Relaxed structures from a DFT study of an O vacancy holding one H in amorphous In-Ga-Zn oxide (In:Ga:Zn = 2:3:1)

They can include metastable forms and reference structures, such as a clean host or a free molecule. Learned potentials proposed many of the starting structures, and made any amorphous part.

A periodic cell (Ga36HIn24O101Zn12, charge +1), relaxed in r2SCAN:
174
Lattice="13.0269 0 0 0 13.0269 0 0 0 13.0269" pbc="T T T"
O 0.819 0.555 0.044
O 9.52 1.734 0.025
O 6.515 6.344 0.126
Ga 9.552 8.78 0.21
Ga 3.885 9.767 0.214
O 11.252 9.63 0.42
Ga 9.957 0.052 0.546
O 3.214 8.042 0.551
O 5.539 10.681 0.602
O 3.302 0.247 0.797
Ga 1.955 11.989 0.87
O 8.472 12.081 0.934
In 4.333 3.969 1.112
Ga 4.877 12.393 1.133
O 6.011 2.606 1.207
Zn 6.777 9.222 1.23
In 10.011 3.368 1.293
O 2.444 3.131 1.376
Ga 12.644 4.772 1.44
O 0.578 6.396 1.372
O 12.076 2.9 1.466
In 12.753 0.918 1.859
O 9.294 8.129 1.915
O 3.341 10.947 1.853
Ga 6.594 6.253 1.958
O 0.453 11.793 1.963
O 10.799 0.318 2.199
O 10.854 5.141 2.212
Zn 3.842 7.437 2.242
In 12.354 10.055 2.213
O 5.86 7.928 2.396
O 8.164 5.543 2.541
O 6.101 13.009 2.462
Ga 7.619 11.891 2.57
Ga 6.701 1.782 2.683
O 8.575 2.472 2.693
O 5.338 5.037 2.651
Ga 9.741 6.52 2.831
O 2.877 5.981 3.048
O 7.432 10.082 3.019
Ga 1.758 3.058 3.057
O 0.88 9.015 3.056
O 0.519 4.403 3.214
O 1.083 1.352 3.37
In 1.029 6.906 3.387
O 10.686 10.206 3.426
Ga 9.072 9.261 3.575
In 2.569 10.306 3.639
O 3.583 8.489 3.871
In 9.857 1.147 3.977
Ga 4.082 5.043 4.037
Zn 5.55 9.262 4.006
O 8.341 12.758 3.971
In 7.954 4.064 4.09
O 12.133 6.593 4.057
O 6.223 2.733 4.188
O 3.236 3.383 4.205
In 11.806 4.503 4.344
O 9.504 7.609 4.359
O 4.592 10.874 4.566
O 11.325 2.417 4.696
O 9.8 4.801 4.902
O 1.277 11.236 4.973
In 1.162 0.249 5.151
O 3.333 0.484 5.232
Zn 11.421 7.89 5.163
Zn 10.797 10.861 5.236
O 7.175 5.432 5.399
O 8.598 2.218 5.54
O 8.84 10.149 5.489
O 4.327 5.917 5.638
O 1.572 7.259 5.595
Ga 3.428 7.736 5.583
Ga 4.687 12.337 5.605
Ga 3.238 2.264 5.668
O 10.27 12.637 5.778
O 5.329 8.307 5.879
O 6.25 0.165 6.014
Zn 9.024 6.294 6.021
In 8.103 12.169 5.998
O 1.45 2.095 6.146
O 11.976 9.568 6.095
In 6.626 2.214 6.21
Ga 6.232 6.675 6.313
H 12.723 0.093 6.407
In 10.212 3.18 6.425
O 12.171 4.362 6.617
In 1.006 9.918 6.626
O 2.995 9.264 6.652
O 10.711 7.158 6.82
O 4.569 2.723 6.861
O 7.779 7.538 6.949
O 2.013 4.592 6.998
Ga 8.021 9.298 6.968
Ga 4.79 9.732 7.13
O 6.589 10.462 7.114
Ga 11.296 0.147 7.212
Ga 0.622 3.385 7.153
Ga 1.485 6.347 7.192
O 4.319 11.633 7.38
In 4.058 4.857 7.614
O 9.444 4.694 7.732
O 10.899 1.784 7.834
O 5.883 5.819 7.937
O 1.236 11.659 7.857
O 3.112 6.77 8.003
In 11.086 8.855 7.993
O 8.201 12.633 8.097
O 7.12 2.798 8.175
In 11.288 5.72 8.217
O 0.205 6.701 8.419
O 9.207 9.656 8.357
Zn 6.197 11.896 8.503
O 11.275 11.861 8.55
Ga 2.925 12.119 8.493
O 2.896 0.969 8.636
O 13.012 9.425 8.637
Ga 4.524 1.936 8.678
O 0.404 2.863 8.887
O 4.865 8.951 8.854
Ga 8.237 4.061 8.951
O 5.643 0.629 9.181
Ga 12.975 11.472 9.209
O 4.132 3.603 9.295
Ga 3.632 7.718 9.475
In 9.291 11.453 9.513
In 7.649 1.178 9.566
Ga 1.47 1.57 9.637
Zn 11.178 2.596 9.553
Ga 6.397 6.421 9.586
O 10.776 7.41 9.593
Ga 0.413 7.939 9.793
O 9.223 2.733 9.93
O 11.513 4.673 9.997
O 0.41 0.114 10.085
O 7.213 7.984 10.131
O 3.131 11.317 10.058
O 7.647 5.245 10.226
O 6.784 10.926 10.192
Zn 9.137 8.322 10.285
O 2.159 8.494 10.293
O 4.667 6.422 10.394
Ga 5.953 9.333 10.36
O 1.683 5.429 10.947
O 10.132 10.05 10.866
Ga 1.981 10.28 10.92
O 0.099 10.661 10.923
O 8.6 12.829 10.928
In 0.2 3.894 11.054
In 3.456 4.346 11.08
O 1.888 2.546 11.158
O 11.931 2.185 11.272
O 7.079 2.373 11.315
In 11.267 6.287 11.459
O 12.959 7.587 11.516
Ga 12.595 0.568 11.702
Ga 8.818 2.798 11.741
O 4.778 8.93 11.709
Ga 11.539 10.58 11.897
O 9.542 7.28 12.107
Zn 8.075 5.847 12.154
In 7.301 11.614 12.173
O 4.291 2.797 12.28
Zn 4.839 7.035 12.376
O 11.297 12.399 12.391
Ga 5.851 1.846 12.523
O 9.197 4.352 12.627
O 12.317 4.921 12.634
O 5.846 0.044 12.651
In 1.634 6.693 12.668
O 2.296 10.592 12.659
O 7.963 9.6 12.805
Zn 2.521 1.788 12.907
O 3.643 5.5 12.873

A periodic cell (Ga36HIn24O101Zn12, charge +1), relaxed in HSE06:
174
Lattice="13.0269 0 0 0 13.0269 0 0 0 13.0269" pbc="T T T"
O 9.524 1.734 0.023
O 0.816 0.566 0.066
O 6.529 6.364 0.138
Ga 9.55 8.78 0.205
Ga 3.858 9.75 0.231
O 11.25 9.635 0.409
O 3.201 8.011 0.545
Ga 9.972 0.064 0.557
O 5.498 10.678 0.629
O 3.311 0.192 0.799
Ga 1.956 11.947 0.896
O 8.486 12.094 0.921
In 4.343 3.954 1.104
Ga 4.915 12.405 1.101
O 6.015 2.604 1.195
Zn 6.768 9.249 1.237
In 10.004 3.369 1.289
O 2.482 3.099 1.4
Ga 12.617 4.773 1.442
O 0.582 6.375 1.371
O 12.056 2.9 1.454
In 12.751 0.928 1.863
O 9.301 8.124 1.905
O 3.271 10.872 1.867
O 0.424 11.79 1.944
Ga 6.579 6.258 1.966
O 10.804 0.34 2.207
O 10.836 5.142 2.216
Zn 3.832 7.432 2.248
In 12.348 10.054 2.201
O 5.853 7.937 2.404
O 6.128 13.025 2.437
O 5.304 5.051 2.637
O 8.142 5.554 2.566
Ga 7.643 11.906 2.56
Ga 6.712 1.8 2.677
O 8.578 2.49 2.695
Ga 9.722 6.518 2.825
O 7.464 10.1 3.001
Ga 1.759 3.055 3.062
O 2.857 5.984 3.059
O 0.842 9.004 3.069
O 0.497 4.373 3.199
O 1.069 1.352 3.375
In 1.021 6.903 3.383
O 10.694 10.207 3.418
Ga 9.085 9.266 3.553
In 2.543 10.275 3.66
O 3.562 8.476 3.885
In 9.854 1.166 3.975
Ga 4.064 5.045 4.039
Zn 5.515 9.249 4.015
O 8.354 12.774 3.965
In 7.963 4.071 4.11
O 12.156 6.567 4.078
O 6.242 2.738 4.191
O 3.224 3.387 4.22
O 9.527 7.622 4.343
In 11.807 4.5 4.353
O 4.577 10.871 4.566
O 11.306 2.431 4.698
O 9.804 4.806 4.908
O 1.288 11.245 4.985
In 1.184 0.253 5.142
O 3.344 0.491 5.239
Zn 11.434 7.88 5.161
Zn 10.794 10.855 5.233
O 7.186 5.462 5.387
O 8.595 2.24 5.538
O 8.83 10.168 5.489
O 4.328 5.905 5.64
O 1.583 7.216 5.596
Ga 3.415 7.722 5.597
Ga 4.686 12.327 5.608
Ga 3.242 2.268 5.679
O 10.278 12.639 5.773
O 5.304 8.3 5.893
O 6.259 0.154 5.991
Zn 9.025 6.317 6.007
In 8.116 12.177 5.984
O 11.986 9.567 6.096
O 1.458 2.086 6.153
In 6.629 2.193 6.207
Ga 6.233 6.682 6.314
H 12.74 0.093 6.395
In 10.209 3.189 6.424
O 12.183 4.355 6.621
In 0.999 9.947 6.643
O 2.971 9.259 6.655
O 10.721 7.153 6.823
O 4.577 2.72 6.867
O 7.775 7.561 6.929
O 2.023 4.576 7.034
Ga 8.017 9.317 6.969
Ga 4.771 9.728 7.139
O 6.57 10.453 7.121
Ga 11.304 0.166 7.193
Ga 0.627 3.374 7.162
Ga 1.489 6.33 7.196
O 4.304 11.631 7.378
In 4.066 4.861 7.623
O 9.468 4.686 7.747
O 10.902 1.796 7.818
O 5.881 5.829 7.934
O 1.234 11.667 7.874
O 3.114 6.763 8.002
In 11.09 8.844 7.98
O 8.203 12.626 8.079
O 7.153 2.793 8.156
In 11.3 5.72 8.214
O 9.228 9.67 8.338
O 0.21 6.706 8.414
Zn 6.207 11.886 8.513
O 11.287 11.899 8.547
Ga 2.925 12.129 8.5
O 12.997 9.431 8.63
O 2.896 0.975 8.66
Ga 4.519 1.94 8.68
O 0.402 2.85 8.89
O 4.849 8.963 8.866
Ga 8.249 4.059 8.953
O 5.658 0.643 9.149
Ga 12.971 11.489 9.217
O 4.137 3.608 9.302
In 7.655 1.18 9.545
Zn 11.183 2.605 9.545
Ga 3.63 7.717 9.468
In 9.323 11.469 9.479
Ga 6.397 6.426 9.582
O 10.786 7.42 9.584
Ga 1.465 1.573 9.655
Ga 0.414 7.951 9.78
O 9.226 2.733 9.935
O 11.531 4.693 9.997
O 0.419 0.114 10.11
O 7.211 7.993 10.118
O 3.113 11.332 10.064
O 7.644 5.247 10.215
O 6.758 10.923 10.211
Zn 9.142 8.338 10.279
O 2.156 8.509 10.263
O 4.673 6.438 10.384
Ga 5.939 9.328 10.375
O 10.127 10.078 10.856
Ga 1.976 10.282 10.916
O 0.089 10.657 10.914
O 8.601 12.823 10.881
O 1.68 5.4 10.991
In 0.183 3.894 11.078
In 3.436 4.305 11.091
O 1.877 2.547 11.174
O 11.942 2.183 11.262
O 7.085 2.356 11.301
In 11.287 6.311 11.444
O 12.982 7.578 11.503
Ga 12.606 0.577 11.718
Ga 8.814 2.789 11.74
O 4.784 8.925 11.734
Ga 11.531 10.595 11.893
O 9.557 7.286 12.095
In 7.341 11.621 12.148
Zn 8.079 5.849 12.152
O 4.288 2.763 12.279
Zn 4.844 7.018 12.367
O 11.304 12.41 12.397
Ga 5.862 1.842 12.512
O 5.881 0.038 12.636
O 9.157 4.332 12.648
O 12.285 4.93 12.636
In 1.635 6.679 12.678
O 2.285 10.578 12.653
O 7.971 9.62 12.814
Zn 2.527 1.76 12.929
O 3.666 5.466 12.858
